WTlOI2Br2 (C2/m)

This crystal was built from WTlOBr4 (C2/m; itself a constructed crystal) by replacing 50% of the Br by I in an ordered pattern.

Structure relaxed by r2SCAN+rVV10 in our DFT code. Also run on that structure: the hybrid HSE06 (our DFT code). Relaxed separately: rVV10 (our DFT code).

Computing times, on virtual CPUs of a shared AMD EPYC server
Method | k-points | One run
r2SCAN+rVV10 (our DFT code) | 10×10×5 | 84 s on 2 CPUs
rVV10 (our DFT code) | 10×10×5 | 1.8 min on 1 CPU
r2SCAN (VASP) | 10×10×5 | not given
HSE06 (our DFT code) | 8×8×4 | 2 min on 6 CPUs
HISS (our DFT code) | 8×8×4 | 94 s on 6 CPUs
One run is the wall time to compute the 7-atom cell from scratch, at fixed geometry with those k-points, plus any analysis of its bands, orbitals and charges, which differs between methods.

The formation energy's elemental references include the Br2 molecule and the I2 molecule. HSE06 tends to make a metal's bands too wide and its moments too large, so a GGA is often nearer to measurement. The density of states is a broadened average over interpolated bands, and can be 20% or more from the value at the Fermi level itself.

The crystal is monoclinic (C2/m). Its primitive cell in JSON:
{"lattice_angstrom": [[-3.7947, 0.0, 0.0], [1.8973, 2.0943, -6.478], [0.0, -8.1163, -0.0397]], "species": ["O", "I", "I", "Br", "Br", "W", "Tl"], "fractional": [[0.0, 0.0, 0.5], [0.6541, 0.3082, 0.8056], [0.3459, 0.6918, 0.1944], [0.6309, 0.2617, 0.3374], [0.3691, 0.7383, 0.6626], [0.5, 0.0, 0.5], [0.0, 0.0, 0.0]]}

Formation energy (eV/atom): r2SCAN+rVV10 gives −1.080, rVV10 gives −1.087
Volume per atom (Å³): r2SCAN+rVV10 gives 28.55, rVV10 gives 29.26
Bulk modulus (GPa): rVV10 gives 32
Density of states within 0.4 eV of E_F (states/eV per atom): r2SCAN+rVV10 gives 0.51, HSE06 gives 0.36, rVV10 gives 0.57
Shear modulus (GPa): rVV10 gives 19

It has no band gap in r2SCAN+rVV10, and the states at the Fermi level are mainly W d. It has none in HSE06 or HISS either. Local-orbital LDA in the program SIESTA disagrees on the volume per atom, giving 26.05 Å³.

At 0 K, r2SCAN+rVV10 finds it unstable, with imaginary vibration at the zone centre (down to 62i cm⁻¹), though rVV10 finds no imaginary vibration at the zone centre.